Relaxed structures from a DFT study of AsH3 adsorbed on bare TiN(100)

They can include metastable forms and reference structures, such as a clean host or a free molecule. Learned potentials proposed many of the starting structures, and made any amorphous part.

A slab (52 N and 52 Ti atoms), relaxed in RPBE with the first 52 atoms held:
104
Lattice="10.896 0 0 0 10.896 0 0 0 23.2691" pbc="T T F"
N 0 0 5.058
Ti 2.095 0.419 5.058
N 4.191 0.838 5.058
Ti 6.286 1.258 5.058
N 8.382 1.676 5.058
Ti 10.477 2.095 5.058
N 1.676 2.514 5.058
Ti 3.772 2.934 5.058
N 5.867 3.353 5.058
Ti 7.962 3.772 5.058
N 10.057 4.191 5.058
Ti 1.258 4.61 5.058
N 3.353 5.029 5.058
Ti 5.448 5.448 5.058
N 7.543 5.867 5.058
Ti 9.639 6.286 5.058
N 0.838 6.706 5.058
Ti 2.934 7.124 5.058
N 5.029 7.543 5.058
Ti 7.124 7.962 5.058
N 9.22 8.382 5.058
Ti 0.419 8.801 5.058
N 2.514 9.22 5.058
Ti 4.61 9.639 5.058
N 6.706 10.057 5.058
Ti 8.801 10.477 5.058
Ti 0 0 7.195
N 2.095 0.419 7.195
Ti 4.191 0.838 7.195
N 6.286 1.258 7.195
Ti 8.382 1.676 7.195
N 10.477 2.095 7.195
Ti 1.676 2.514 7.195
N 3.772 2.934 7.195
Ti 5.867 3.353 7.195
N 7.962 3.772 7.195
Ti 10.057 4.191 7.195
N 1.258 4.61 7.195
Ti 3.353 5.029 7.195
N 5.448 5.448 7.195
Ti 7.543 5.867 7.195
N 9.639 6.286 7.195
Ti 0.838 6.706 7.195
N 2.934 7.124 7.195
Ti 5.029 7.543 7.195
N 7.124 7.962 7.195
Ti 9.22 8.382 7.195
N 0.419 8.801 7.195
Ti 2.514 9.22 7.195
N 4.61 9.639 7.195
Ti 6.706 10.057 7.195
N 8.801 10.477 7.195
N 0 0 9.345
Ti 2.095 0.419 9.329
N 4.191 0.838 9.345
Ti 6.286 1.257 9.329
N 8.382 1.676 9.345
Ti 10.477 2.095 9.329
N 1.676 2.514 9.345
Ti 3.772 2.933 9.329
N 5.867 3.353 9.345
Ti 7.962 3.772 9.329
N 10.058 4.191 9.345
Ti 1.257 4.61 9.329
N 3.353 5.029 9.345
Ti 5.448 5.448 9.329
N 7.543 5.867 9.345
Ti 9.639 6.286 9.329
N 0.838 6.705 9.345
Ti 2.933 7.124 9.329
N 5.029 7.543 9.345
Ti 7.124 7.962 9.329
N 9.22 8.381 9.345
Ti 0.419 8.801 9.329
N 2.514 9.22 9.345
Ti 4.61 9.639 9.329
N 6.705 10.058 9.345
Ti 8.801 10.477 9.329
Ti 0 0 11.35
Ti 4.191 0.838 11.35
Ti 8.382 1.676 11.35
Ti 1.676 2.515 11.35
Ti 5.867 3.353 11.35
Ti 10.058 4.191 11.35
Ti 3.353 5.029 11.35
Ti 7.543 5.867 11.35
Ti 0.838 6.705 11.35
Ti 5.029 7.543 11.35
Ti 9.22 8.381 11.35
Ti 2.514 9.22 11.35
Ti 6.705 10.058 11.35
N 2.095 0.419 11.52
N 6.286 1.257 11.52
N 10.477 2.095 11.52
N 3.772 2.933 11.52
N 7.962 3.772 11.52
N 1.257 4.61 11.52
N 5.448 5.448 11.52
N 9.639 6.286 11.52
N 2.933 7.124 11.52
N 7.124 7.962 11.52
N 0.419 8.801 11.52
N 4.61 9.639 11.52
N 8.801 10.477 11.52
